Relaxed structures from a DFT study of an adatom of Ti on free-standing monolayer 1T-ZrSe2

They can include metastable forms and reference structures, such as a clean host or a free molecule. Learned potentials proposed many of the starting structures, and made any amorphous part.

A slab (Se72TiZr36, net moment 2 μB), relaxed in r2SCAN+rVV10:
109
Lattice="22.7573 0 0 -11.3786 19.7084 0 0 0 19" pbc="T T F"
Se 5.693 1.102 7.842
Se 9.484 1.106 7.813
Se 13.275 1.102 7.843
Se 3.81 4.397 7.849
Se 7.587 4.388 7.825
Se 11.381 4.388 7.826
Se 1.903 7.665 7.842
Se 5.694 7.669 7.824
Se 9.484 7.669 7.82
Se 13.273 7.668 7.825
Se 17.064 7.665 7.842
Se 15.168 10.95 7.819
Se -3.796 10.952 7.814
Se 0.006 10.951 7.814
Se 3.799 10.951 7.82
Se 7.59 10.953 7.833
Se 11.377 10.952 7.833
Se -5.692 14.236 7.815
Se -1.895 14.236 7.797
Se 1.903 14.236 7.816
Se 5.696 14.231 7.85
Se 13.271 14.23 7.848
Se -3.79 17.528 7.817
Se 0 17.528 7.817
Se 1.917 1.103 7.927
Se 17.048 1.104 7.927
Se 0.012 4.404 7.927
Se 15.156 4.397 7.851
Se 18.955 4.404 7.926
Se -1.895 7.665 7.867
Se 9.483 14.22 7.857
Se -7.585 17.526 7.874
Se 3.795 17.526 7.876
Se 7.579 17.501 7.944
Se 11.386 17.503 7.944
Se 20.86 1.092 8.484
Zr 7.617 0.006 9.395
Zr 11.349 0.005 9.395
Zr 5.734 3.302 9.424
Zr 9.484 3.299 9.394
Zr 13.234 3.302 9.426
Zr 3.823 6.599 9.427
Zr 7.6 6.574 9.398
Zr 11.368 6.574 9.4
Zr 15.144 6.599 9.428
Zr -3.833 6.658 9.448
Zr 0.044 6.656 9.449
Zr 5.698 9.841 9.396
Zr 9.484 9.841 9.4
Zr 13.269 9.84 9.396
Zr -5.699 9.882 9.389
Zr -1.895 9.879 9.38
Zr 1.908 9.881 9.389
Zr -7.569 13.119 9.394
Zr -3.782 13.143 9.371
Zr -0.009 13.144 9.372
Zr 3.778 13.118 9.394
Zr 7.57 13.09 9.439
Zr 11.397 13.089 9.437
Zr -5.657 16.409 9.383
Zr -1.895 16.421 9.371
Zr 1.868 16.41 9.384
Zr 2.005 3.345 9.453
Zr 16.964 3.347 9.455
Zr -1.896 3.576 9.509
Zr 5.629 16.349 9.455
Zr 9.486 16.287 9.465
Zr -9.417 16.351 9.451
Zr -11.117 19.573 9.509
Zr 7.324 19.571 9.506
Zr -7.476 19.703 9.457
Zr 3.686 19.704 9.459
Se 3.855 2.201 11.011
Se 7.61 2.184 10.974
Se 11.357 2.183 10.974
Se 15.111 2.201 11.013
Se 1.935 5.523 11.017
Se 5.71 5.485 10.986
Se 9.483 5.475 10.972
Se 13.257 5.485 10.988
Se 17.032 5.524 11.017
Se -3.792 8.816 10.986
Se 0.002 8.817 10.986
Se 3.797 8.786 10.972
Se 7.586 8.759 10.967
Se 11.381 8.76 10.968
Se 15.171 8.786 10.972
Se -5.673 12.049 10.967
Se 1.884 12.05 10.968
Se 5.67 12.029 10.981
Se 9.484 12.016 10.992
Se 13.298 12.029 10.981
Se -1.895 12.061 10.952
Se -7.533 15.3 10.991
Se -3.777 15.322 10.951
Se -0.014 15.322 10.951
Se 3.742 15.3 10.992
Se 7.563 15.278 11.016
Se 11.405 15.278 11.015
Se -5.635 18.59 10.996
Se -1.895 18.597 10.968
Se 1.845 18.589 10.997
Se -1.895 5.608 11.107
Se -9.361 18.544 11.107
Se 5.571 18.545 11.108
Ti 20.859 1.097 11.154
Se 0.187 2.303 11.183
Se 18.777 2.307 11.187
Se 9.484 18.405 11.203

A slab (Se72TiZr36, charge +1, net moment 3 μB), relaxed in r2SCAN+rVV10:
109
Lattice="22.7573 0 0 -11.3786 19.7084 0 0 0 19" pbc="T T F"
Se 1.887 1.087 7.523
Se 5.707 1.105 7.489
Se 9.482 1.099 7.506
Se 13.275 1.1 7.502
Se 17.049 1.107 7.479
Se 20.874 1.086 7.518
Se 0.002 4.369 7.508
Se 3.796 4.373 7.507
Se 7.589 4.376 7.506
Se 11.379 4.379 7.512
Se 15.168 4.378 7.503
Se 18.964 4.374 7.502
Se -1.894 7.662 7.493
Se 1.897 7.661 7.493
Se 5.691 7.663 7.495
Se 9.487 7.662 7.502
Se 13.273 7.662 7.503
Se 17.067 7.664 7.495
Se 0 10.949 7.488
Se 11.38 10.928 7.482
Se -3.795 10.953 7.494
Se 3.795 10.951 7.49
Se 7.593 10.951 7.5
Se 15.167 10.952 7.505
Se -5.698 14.241 7.512
Se -1.9 14.235 7.494
Se 1.899 14.235 7.49
Se 5.699 14.239 7.503
Se 9.485 14.248 7.514
Se 13.277 14.249 7.52
Se -7.597 17.513 7.524
Se -3.798 17.523 7.508
Se -0.001 17.522 7.495
Se 3.797 17.524 7.5
Se 7.602 17.513 7.514
Se 11.382 17.52 7.568
Zr 3.866 0.039 9.016
Zr 18.888 0.044 9.003
Zr 11.38 13.057 9.007
Zr -0.001 0.032 9.08
Zr 11.377 0.002 9.064
Zr 15.141 -0.002 9.077
Zr -1.905 3.301 9.072
Zr 1.907 3.298 9.075
Zr 5.701 3.31 9.086
Zr 9.486 3.288 9.081
Zr 13.27 3.289 9.079
Zr 17.056 3.313 9.079
Zr -3.79 6.579 9.054
Zr 0.002 6.573 9.059
Zr 3.791 6.577 9.059
Zr 7.588 6.569 9.062
Zr 11.379 6.564 9.079
Zr 15.17 6.57 9.063
Zr 9.468 9.832 9.078
Zr 13.292 9.832 9.079
Zr -5.68 9.853 9.058
Zr -1.892 9.856 9.055
Zr 1.894 9.857 9.053
Zr 5.682 9.851 9.054
Zr -7.577 13.124 9.076
Zr -3.788 13.137 9.062
Zr 0.001 13.136 9.054
Zr 3.79 13.137 9.055
Zr 7.577 13.122 9.068
Zr -9.457 16.41 9.084
Zr -5.672 16.422 9.079
Zr -1.89 16.418 9.059
Zr 1.89 16.418 9.054
Zr 5.672 16.425 9.067
Zr 9.455 16.406 9.074
Zr -3.765 19.706 9.084
Se 3.806 2.189 10.633
Se 7.589 2.191 10.641
Se 11.38 2.185 10.64
Se 15.172 2.19 10.635
Se 18.952 2.186 10.624
Se -1.896 5.478 10.63
Se 1.897 5.48 10.633
Se 5.687 5.486 10.637
Se 9.478 5.479 10.639
Se 13.281 5.478 10.639
Se 17.073 5.484 10.634
Se -3.788 8.76 10.625
Se 0.001 8.761 10.622
Se 3.791 8.763 10.624
Se 7.576 8.759 10.633
Se 11.379 8.759 10.636
Se 15.182 8.758 10.635
Se -5.685 12.041 10.633
Se -1.894 12.043 10.623
Se 1.897 12.044 10.62
Se 5.687 12.043 10.627
Se 9.49 12.034 10.624
Se 13.266 12.034 10.628
Se -3.787 15.327 10.635
Se 0.003 15.325 10.624
Se 3.791 15.328 10.627
Se 7.585 15.329 10.649
Se -5.683 18.626 10.634
Se -1.888 18.605 10.637
Se 1.892 18.605 10.633
Se 5.687 18.626 10.622
Se 0 2.192 10.655
Se 11.378 15.207 10.724
Se -7.584 15.327 10.658
Se -9.379 18.673 10.728
Se 9.379 18.672 10.721
Ti 11.377 17.516 11.521

A slab (Se72TiZr36, charge +1, net moment 1 μB), relaxed in r2SCAN+rVV10:
109
Lattice="22.7573 0 0 -11.3786 19.7084 0 0 0 19" pbc="T T F"
Se 9.481 1.104 7.82
Se 7.585 4.386 7.834
Se 11.378 4.386 7.834
Se 5.694 7.667 7.833
Se 9.481 7.666 7.838
Se 13.269 7.667 7.834
Se -3.799 10.949 7.811
Se 0.006 10.948 7.812
Se 3.799 10.948 7.823
Se 15.164 10.948 7.823
Se 7.591 10.95 7.844
Se 11.372 10.95 7.845
Se -5.697 14.234 7.816
Se -1.897 14.234 7.799
Se 1.903 14.233 7.816
Se -3.793 17.527 7.818
Se -0.001 17.527 7.817
Se 1.914 1.094 7.93
Se 5.69 1.099 7.856
Se 13.273 1.099 7.854
Se 17.049 1.095 7.93
Se 0.005 4.402 7.925
Se 3.812 4.395 7.854
Se 15.152 4.396 7.854
Se 18.958 4.401 7.925
Se -1.896 7.659 7.864
Se 1.903 7.662 7.851
Se 17.06 7.661 7.85
Se 5.697 14.227 7.862
Se 9.482 14.216 7.867
Se 13.267 14.227 7.863
Se -7.593 17.526 7.879
Se 3.799 17.525 7.878
Se 7.579 17.499 7.947
Se 11.385 17.5 7.949
Se 20.86 1.088 8.5
Zr 7.615 0.004 9.399
Zr 11.348 0.003 9.398
Zr 1.998 3.34 9.447
Zr 5.731 3.299 9.432
Zr 9.481 3.295 9.404
Zr 13.232 3.299 9.432
Zr 16.965 3.342 9.448
Zr 3.82 6.595 9.431
Zr 7.598 6.57 9.408
Zr 11.365 6.57 9.408
Zr 15.143 6.596 9.432
Zr -3.834 6.652 9.447
Zr 0.041 6.651 9.448
Zr 5.697 9.836 9.405
Zr 9.481 9.838 9.412
Zr 13.266 9.836 9.405
Zr -5.701 9.88 9.386
Zr -1.897 9.874 9.375
Zr 1.907 9.879 9.387
Zr -7.571 13.116 9.396
Zr -3.784 13.14 9.368
Zr -0.011 13.14 9.367
Zr 3.777 13.115 9.396
Zr 7.567 13.086 9.448
Zr 11.396 13.086 9.448
Zr -5.659 16.406 9.383
Zr -1.897 16.419 9.368
Zr 1.866 16.406 9.381
Zr -1.897 3.565 9.514
Zr 5.627 16.35 9.457
Zr 9.483 16.284 9.47
Zr -9.42 16.351 9.457
Zr -11.126 19.571 9.513
Zr 7.332 19.569 9.509
Zr -7.48 19.702 9.465
Zr 3.686 19.702 9.463
Se -1.897 12.059 10.946
Se -3.778 15.319 10.948
Se -0.016 15.319 10.947
Se 3.849 2.199 11.014
Se 7.607 2.178 10.98
Se 11.357 2.177 10.979
Se 15.113 2.198 11.014
Se 1.931 5.518 11.015
Se 5.706 5.481 10.987
Se 9.481 5.472 10.981
Se 13.257 5.481 10.987
Se 17.033 5.519 11.015
Se -3.793 8.813 10.982
Se -0.001 8.813 10.983
Se 3.79 8.783 10.975
Se 7.583 8.756 10.978
Se 11.38 8.756 10.978
Se 15.174 8.783 10.975
Se -5.673 12.047 10.959
Se 1.879 12.047 10.96
Se 5.665 12.029 10.986
Se 9.481 12.015 10.996
Se 13.298 12.029 10.986
Se -7.535 15.298 10.992
Se 3.74 15.298 10.991
Se 7.56 15.277 11.02
Se 11.403 15.277 11.021
Se -5.638 18.586 10.999
Se -1.896 18.592 10.964
Se 1.844 18.586 10.997
Se -1.897 5.606 11.101
Se -9.365 18.541 11.107
Se 5.572 18.541 11.105
Ti 20.859 1.095 11.191
Se 0.186 2.303 11.18
Se 18.775 2.305 11.182
Se 9.482 18.401 11.201

A slab (Se72TiZr36, charge +1, net moment 3 μB), relaxed in r2SCAN+rVV10:
109
Lattice="22.7573 0 0 -11.3786 19.7084 0 0 0 19" pbc="T T F"
Se 9.482 1.1 7.848
Se 13.272 1.101 7.847
Se 7.589 4.379 7.849
Se 11.377 4.381 7.841
Se 15.165 4.379 7.849
Se -1.905 7.659 7.813
Se 1.901 7.659 7.813
Se 5.698 7.659 7.828
Se 13.27 7.661 7.85
Se 17.056 7.659 7.829
Se -3.803 10.946 7.814
Se -0.003 10.949 7.788
Se 3.798 10.946 7.814
Se -1.9 14.241 7.813
Se 1.897 14.242 7.812
Se -0.002 17.53 7.826
Se 1.913 1.107 7.944
Se 5.705 1.106 7.871
Se 17.05 1.105 7.871
Se 20.842 1.106 7.946
Se -0.002 4.374 7.877
Se 3.801 4.377 7.852
Se 18.954 4.376 7.852
Se 9.485 7.661 7.85
Se 7.592 10.943 7.853
Se 11.376 10.929 7.873
Se 15.161 10.943 7.853
Se -5.695 14.236 7.877
Se 5.693 14.237 7.877
Se 9.479 14.212 7.945
Se 13.275 14.212 7.947
Se -7.568 17.528 7.946
Se -3.793 17.529 7.851
Se 3.791 17.528 7.852
Se 7.566 17.527 7.947
Se 11.377 17.518 8.498
Zr 7.634 0.011 9.446
Zr 11.377 0.011 9.409
Zr 15.12 0.012 9.446
Zr 5.724 3.321 9.448
Zr 9.493 3.291 9.422
Zr 13.262 3.292 9.421
Zr 17.03 3.322 9.447
Zr -3.806 6.597 9.395
Zr -0.003 6.605 9.379
Zr 3.802 6.596 9.394
Zr 7.594 6.564 9.413
Zr 11.377 6.555 9.423
Zr 15.16 6.565 9.412
Zr -5.672 9.832 9.396
Zr 5.669 9.83 9.395
Zr 9.468 9.805 9.449
Zr 13.288 9.806 9.449
Zr -1.891 9.86 9.362
Zr 1.887 9.859 9.362
Zr -3.767 13.123 9.381
Zr -0.004 13.13 9.362
Zr 3.759 13.122 9.38
Zr -1.87 16.419 9.393
Zr 1.865 16.42 9.393
Zr 3.907 0.069 9.472
Zr 18.848 0.066 9.471
Zr 0 0.298 9.509
Zr -1.939 3.38 9.458
Zr 1.934 3.382 9.455
Zr 11.373 13.006 9.473
Zr -7.527 13.055 9.458
Zr 7.517 13.054 9.457
Zr -9.226 16.274 9.511
Zr 9.222 16.271 9.511
Zr -5.589 16.41 9.456
Zr 5.584 16.412 9.458
Se -0.002 8.778 10.944
Se -1.881 12.034 10.945
Se 1.878 12.034 10.944
Se 3.822 2.239 11.021
Se 7.604 2.201 11.006
Se 11.377 2.186 10.985
Se 15.151 2.201 11.005
Se 18.932 2.238 11.021
Se -1.898 5.535 10.991
Se 1.895 5.535 10.991
Se 5.686 5.503 10.987
Se 9.478 5.475 10.987
Se 13.276 5.475 10.987
Se 17.068 5.502 10.987
Se 7.559 8.746 10.987
Se 11.377 8.737 11.008
Se 15.195 8.746 10.988
Se -3.777 8.769 10.966
Se 3.773 8.77 10.965
Se -5.638 12.014 10.992
Se 5.635 12.013 10.992
Se 9.453 11.993 11.022
Se 13.301 11.994 11.023
Se -3.741 15.299 10.991
Se -0.002 15.309 10.964
Se 3.738 15.298 10.991
Se -5.633 18.615 11.021
Se -1.874 18.598 10.985
Se 1.871 18.599 10.985
Se 5.63 18.616 11.021
Se -0.001 2.327 11.109
Se -7.467 15.261 11.111
Se 7.464 15.26 11.111
Se 11.375 15.113 11.212
Ti 11.377 17.519 11.162
Se -9.298 18.723 11.211
Se 9.295 18.722 11.212

A slab (Se72TiZr36, charge +2, net moment 2 μB), relaxed in HSE06:
109
Lattice="22.7534 0 0 -11.3767 19.705 0 0 0 19" pbc="T T F"
Se 5.68 1.101 7.818
Se 9.479 1.104 7.779
Se 13.278 1.103 7.821
Se 3.795 4.383 7.832
Se 7.58 4.381 7.796
Se 11.379 4.383 7.8
Se 15.161 4.387 7.838
Se -1.901 7.653 7.847
Se 1.895 7.658 7.817
Se 5.686 7.662 7.794
Se 9.481 7.666 7.792
Se 13.273 7.664 7.806
Se 17.06 7.659 7.828
Se -3.8 10.944 7.779
Se -0.002 10.945 7.773
Se 3.796 10.946 7.778
Se 15.161 10.946 7.791
Se 7.587 10.952 7.799
Se 11.375 10.952 7.806
Se -5.698 14.231 7.779
Se -1.901 14.232 7.754
Se 1.899 14.233 7.771
Se 5.695 14.236 7.82
Se 9.481 14.226 7.84
Se 13.263 14.235 7.828
Se -7.599 17.521 7.848
Se -3.798 17.521 7.773
Se 0 17.523 7.772
Se 3.802 17.525 7.845
Se 1.889 1.091 7.94
Se 17.065 1.092 7.937
Se -0.007 4.381 7.936
Se 18.963 4.383 7.938
Se 7.58 17.522 7.939
Se 11.377 17.522 7.944
Se 20.856 1.095 8.523
Zr -1.898 9.889 9.342
Zr 1.903 9.885 9.343
Zr -3.785 13.144 9.325
Zr -0.011 13.144 9.32
Zr 3.769 13.117 9.343
Zr -5.661 16.406 9.341
Zr -1.898 16.412 9.32
Zr 1.865 16.406 9.337
Zr -3.764 19.7 9.343
Zr -0.032 19.7 9.345
Zr 5.738 3.297 9.397
Zr 9.479 3.297 9.356
Zr 13.22 3.297 9.402
Zr 2.011 3.355 9.439
Zr 16.948 3.352 9.439
Zr 3.825 6.61 9.396
Zr 7.594 6.577 9.36
Zr 11.362 6.577 9.367
Zr 15.132 6.609 9.408
Zr -3.834 6.666 9.431
Zr 0.037 6.667 9.423
Zr 5.696 9.849 9.355
Zr 9.479 9.841 9.367
Zr 13.262 9.848 9.368
Zr -5.7 9.884 9.356
Zr -7.566 13.116 9.355
Zr 7.565 13.088 9.402
Zr 11.391 13.088 9.408
Zr -9.419 16.34 9.432
Zr 5.623 16.341 9.424
Zr 9.476 16.287 9.444
Zr -7.483 19.694 9.424
Zr 3.687 19.693 9.426
Zr -1.898 3.57 9.526
Zr -11.131 19.563 9.532
Zr 7.336 19.566 9.53
Se 7.607 2.178 10.93
Se 11.348 2.178 10.932
Se 5.709 5.489 10.939
Se 9.476 5.475 10.924
Se 13.246 5.487 10.948
Se 0.003 8.824 10.948
Se 3.791 8.788 10.928
Se 7.58 8.759 10.924
Se 11.372 8.758 10.931
Se 15.166 8.787 10.942
Se 5.66 12.028 10.931
Se 9.476 12.017 10.948
Se 13.294 12.029 10.942
Se -5.674 12.054 10.919
Se -1.896 12.064 10.902
Se 1.879 12.053 10.909
Se -3.776 15.32 10.901
Se -0.019 15.319 10.898
Se 3.736 15.293 10.947
Se -5.632 18.585 10.948
Se -1.898 18.595 10.91
Se 1.836 18.583 10.947
Se 3.855 2.198 10.979
Se 15.103 2.197 10.982
Se 1.933 5.53 10.979
Se 17.026 5.525 10.985
Se -3.796 8.823 10.954
Se -7.532 15.295 10.955
Se 7.553 15.269 10.983
Se 11.401 15.271 10.987
Se -1.896 5.627 11.085
Se -9.348 18.538 11.088
Se 5.554 18.536 11.085
Ti 20.856 1.097 11.246
Se 0.198 2.31 11.202
Se 18.758 2.307 11.2
Se 9.478 18.381 11.204

A slab (Se72TiZr36, charge +2, net moment 2 μB), relaxed in HSE06:
109
Lattice="22.7534 0 0 -11.3767 19.705 0 0 0 19" pbc="T T F"
Se 1.891 1.125 7.404
Se 5.687 1.115 7.395
Se 9.481 1.114 7.387
Se 13.275 1.115 7.397
Se 17.07 1.124 7.406
Se -0.015 4.378 7.437
Se 3.824 4.42 7.396
Se 7.586 4.402 7.423
Se 11.376 4.402 7.424
Se 15.138 4.419 7.398
Se 18.976 4.379 7.439
Se -1.896 7.655 7.429
Se 1.906 7.663 7.434
Se 5.697 7.673 7.446
Se 13.265 7.672 7.447
Se 17.056 7.662 7.435
Se -3.791 10.939 7.409
Se -0.001 10.939 7.41
Se 3.804 10.94 7.43
Se 15.158 10.94 7.43
Se -5.693 14.225 7.393
Se -1.896 14.225 7.385
Se 1.902 14.225 7.395
Se 5.707 14.216 7.433
Se 9.481 14.185 7.436
Se 13.255 14.216 7.432
Se -7.595 17.519 7.395
Se -3.794 17.519 7.374
Se 0.003 17.519 7.375
Se 3.803 17.52 7.398
Se 7.611 17.492 7.423
Se 11.351 17.491 7.422
Se 20.857 1.124 7.461
Se 9.481 7.676 7.461
Se 7.593 10.946 7.462
Se 11.369 10.945 7.462
Zr 2.005 3.373 8.9
Zr 16.957 3.372 8.903
Zr -5.672 16.418 8.937
Zr -1.896 16.416 8.936
Zr 1.881 16.417 8.939
Zr -11.307 19.656 8.862
Zr -3.778 19.699 8.934
Zr -0.014 19.699 8.936
Zr 7.516 19.657 8.863
Zr 3.837 0 8.96
Zr 15.125 0 8.963
Zr -1.896 3.325 8.998
Zr 5.737 3.287 8.995
Zr 9.481 3.292 8.971
Zr 13.225 3.287 8.996
Zr -3.801 6.595 8.989
Zr 0.009 6.595 8.986
Zr 3.817 6.619 9.02
Zr 7.595 6.576 9.023
Zr 11.368 6.576 9.024
Zr 15.145 6.619 9.022
Zr 9.481 9.842 9.047
Zr -5.678 9.867 8.978
Zr -1.896 9.862 8.981
Zr 1.886 9.868 8.979
Zr 5.689 9.852 9.014
Zr 13.273 9.852 9.015
Zr -7.562 13.13 8.967
Zr -3.784 13.14 8.957
Zr -0.007 13.14 8.957
Zr 3.771 13.13 8.968
Zr 7.553 13.089 9.044
Zr 11.409 13.089 9.044
Zr 9.48 16.263 8.954
Zr -9.439 16.39 8.973
Zr 5.648 16.392 8.974
Se 3.791 2.201 10.511
Se 7.593 2.172 10.533
Se 11.368 2.173 10.534
Se 15.17 2.201 10.513
Se 1.903 5.458 10.543
Se 17.059 5.458 10.544
Se -5.678 12.055 10.537
Se -1.896 12.053 10.53
Se 1.886 12.055 10.538
Se -7.57 15.339 10.53
Se -3.79 15.338 10.509
Se -0.003 15.337 10.51
Se 3.778 15.338 10.532
Se -9.489 18.625 10.507
Se -5.682 18.611 10.512
Se -1.896 18.61 10.503
Se 1.89 18.611 10.514
Se 5.699 18.625 10.509
Se 0.089 2.2 10.583
Se 18.873 2.2 10.585
Se -1.895 5.472 10.566
Se 5.689 5.467 10.562
Se 9.48 5.457 10.568
Se 13.272 5.468 10.563
Se -3.79 8.763 10.551
Se -0.001 8.762 10.551
Se 3.779 8.771 10.574
Se 7.574 8.757 10.59
Se 11.388 8.757 10.59
Se 15.183 8.772 10.574
Se 5.661 12.049 10.579
Se 9.481 12.043 10.594
Se 13.301 12.05 10.579
Se 7.585 15.339 10.552
Se 11.378 15.339 10.551
Se 9.482 18.593 10.58
Ti 20.859 1.146 11.626

A slab (Se72TiZr36, charge +1, net moment 3 μB), relaxed in HSE06:
109
Lattice="22.7534 0 0 -11.3767 19.705 0 0 0 19" pbc="T T F"
Se 1.869 1.08 7.532
Se 5.7 1.1 7.467
Se 9.477 1.093 7.471
Se 13.275 1.093 7.47
Se 17.054 1.101 7.466
Se 20.884 1.08 7.532
Se 0 4.365 7.507
Se 3.785 4.371 7.49
Se 7.582 4.376 7.47
Se 11.377 4.378 7.47
Se 15.171 4.376 7.471
Se 18.968 4.371 7.491
Se -1.891 7.661 7.484
Se 1.89 7.66 7.483
Se 5.683 7.665 7.473
Se 9.481 7.665 7.47
Se 13.272 7.665 7.47
Se 17.07 7.665 7.475
Se 0 10.946 7.482
Se 11.377 10.933 7.465
Se -3.791 10.952 7.484
Se 3.79 10.951 7.482
Se 7.587 10.956 7.489
Se 15.166 10.956 7.49
Se -5.699 14.237 7.507
Se -1.901 14.226 7.483
Se 1.899 14.226 7.482
Se 5.699 14.237 7.505
Se 9.479 14.261 7.53
Se 13.274 14.261 7.531
Se -7.61 17.499 7.531
Se -3.802 17.512 7.491
Se 0 17.509 7.474
Se 3.802 17.513 7.489
Se 7.61 17.499 7.531
Se 11.377 17.515 7.618
Zr 3.865 0.04 8.994
Zr 11.376 0.001 9.026
Zr 18.888 0.042 8.994
Zr 9.485 3.286 9.036
Zr 13.267 3.286 9.037
Zr -3.789 6.578 9.037
Zr 3.788 6.577 9.036
Zr 7.586 6.566 9.026
Zr 11.376 6.561 9.036
Zr 15.167 6.567 9.027
Zr 5.677 9.849 9.035
Zr -5.678 9.85 9.037
Zr -1.892 9.853 9.046
Zr 1.892 9.854 9.045
Zr 0 13.131 9.045
Zr 11.377 13.052 8.992
Zr -1.89 16.411 9.037
Zr 1.889 16.411 9.036
Zr -0.001 0.028 9.128
Zr 1.907 3.296 9.07
Zr 5.7 3.312 9.055
Zr 17.052 3.312 9.055
Zr 20.846 3.298 9.069
Zr 0 6.569 9.053
Zr 9.461 9.827 9.054
Zr 13.291 9.827 9.054
Zr -3.791 13.135 9.053
Zr 3.791 13.135 9.05
Zr 7.577 13.119 9.067
Zr 15.175 13.12 9.069
Zr -9.456 16.406 9.128
Zr -5.672 16.422 9.069
Zr 5.67 16.423 9.068
Zr 9.454 16.404 9.127
Zr -3.762 19.7 9.055
Zr 3.761 19.7 9.055
Se 3.816 2.189 10.61
Se 7.593 2.194 10.601
Se 11.376 2.187 10.595
Se 15.16 2.193 10.601
Se 18.937 2.189 10.61
Se -1.902 5.481 10.619
Se 1.902 5.481 10.618
Se 5.692 5.483 10.604
Se 9.479 5.474 10.595
Se 13.274 5.474 10.595
Se 17.061 5.483 10.605
Se 7.577 8.749 10.603
Se 11.376 8.748 10.6
Se 15.175 8.749 10.605
Se -3.793 8.756 10.606
Se 0 8.759 10.61
Se 3.793 8.757 10.605
Se -5.684 12.032 10.618
Se -1.894 12.04 10.61
Se 1.895 12.04 10.609
Se 5.684 12.032 10.617
Se 9.491 12.02 10.608
Se 13.261 12.02 10.609
Se -3.782 15.326 10.618
Se 0 15.326 10.605
Se 3.782 15.325 10.617
Se -5.676 18.63 10.61
Se -1.886 18.607 10.605
Se 1.885 18.607 10.604
Se 5.675 18.629 10.609
Se 0 2.208 10.663
Se 11.376 15.188 10.726
Se -7.567 15.315 10.663
Se 7.567 15.315 10.662
Se -9.362 18.678 10.727
Se 9.363 18.677 10.727
Ti 11.378 17.514 11.535

A slab (Se72TiZr36, charge +1, net moment 3 μB), relaxed in HSE06:
109
Lattice="22.7534 0 0 -11.3767 19.705 0 0 0 19" pbc="T T F"
Se 9.483 1.1 7.832
Se 13.272 1.1 7.832
Se 3.798 4.379 7.841
Se 7.588 4.381 7.832
Se 11.377 4.381 7.82
Se 15.166 4.381 7.832
Se 18.956 4.378 7.841
Se -1.899 7.663 7.812
Se 1.9 7.663 7.812
Se 5.696 7.662 7.819
Se 9.483 7.662 7.832
Se 13.271 7.662 7.832
Se 17.058 7.661 7.818
Se -3.796 10.947 7.812
Se 0.001 10.95 7.792
Se 3.796 10.948 7.813
Se 7.589 10.946 7.842
Se 15.164 10.946 7.84
Se -1.895 14.238 7.812
Se 1.897 14.238 7.813
Se -3.791 17.524 7.841
Se 0.001 17.526 7.819
Se 3.793 17.524 7.842
Se 1.9 1.103 7.949
Se 5.701 1.104 7.857
Se 17.053 1.104 7.857
Se 20.852 1.104 7.948
Se 0 4.378 7.872
Se 11.377 10.934 7.856
Se -5.691 14.235 7.871
Se 5.691 14.235 7.873
Se 9.476 14.225 7.947
Se 13.276 14.227 7.947
Se -7.577 17.518 7.948
Se 7.576 17.518 7.948
Se 11.377 17.518 8.507
Zr 7.636 0.015 9.428
Zr 11.377 0.013 9.394
Zr 15.118 0.015 9.429
Zr 5.726 3.325 9.428
Zr 9.493 3.293 9.4
Zr 13.261 3.294 9.4
Zr 17.028 3.324 9.429
Zr -1.938 3.384 9.447
Zr 1.938 3.382 9.447
Zr -3.803 6.598 9.385
Zr 0 6.604 9.376
Zr 3.803 6.598 9.385
Zr 7.595 6.565 9.394
Zr 11.377 6.556 9.4
Zr 15.159 6.565 9.394
Zr -5.669 9.831 9.384
Zr 5.67 9.831 9.385
Zr 9.466 9.803 9.428
Zr 13.288 9.803 9.428
Zr -1.887 9.859 9.363
Zr 1.888 9.86 9.364
Zr -7.522 13.054 9.445
Zr -3.763 13.122 9.375
Zr 0 13.129 9.364
Zr 3.763 13.123 9.377
Zr 7.522 13.054 9.448
Zr -5.584 16.411 9.446
Zr -1.866 16.418 9.384
Zr 1.867 16.418 9.386
Zr 5.585 16.411 9.448
Zr 3.911 0.071 9.458
Zr 18.844 0.07 9.458
Zr -0.002 0.293 9.529
Zr 11.376 13.002 9.457
Zr -9.228 16.276 9.529
Zr 9.23 16.277 9.527
Se 0 8.777 10.941
Se -1.882 12.036 10.94
Se 1.882 12.035 10.941
Se 3.827 2.24 11.003
Se 7.605 2.203 10.983
Se 11.377 2.191 10.963
Se 15.149 2.204 10.984
Se 18.927 2.24 11.003
Se -1.898 5.534 10.981
Se 1.899 5.534 10.981
Se 5.691 5.501 10.968
Se 9.48 5.476 10.962
Se 13.274 5.476 10.963
Se 17.063 5.502 10.968
Se 7.564 8.745 10.968
Se 11.377 8.736 10.983
Se 15.19 8.746 10.968
Se -3.779 8.768 10.956
Se 3.779 8.767 10.957
Se -5.639 12.013 10.98
Se 5.64 12.013 10.982
Se 9.457 11.989 11.003
Se 13.298 11.99 11.002
Se -3.741 15.302 10.98
Se 0 15.313 10.957
Se 3.741 15.302 10.982
Se -5.629 18.618 11.003
Se -1.873 18.602 10.968
Se 1.873 18.602 10.969
Se 5.63 18.619 11.004
Se 0 2.336 11.104
Se -7.459 15.255 11.103
Se 7.461 15.257 11.104
Se 11.377 15.1 11.207
Ti 11.378 17.517 11.2
Se -9.284 18.726 11.208
Se 9.285 18.727 11.208
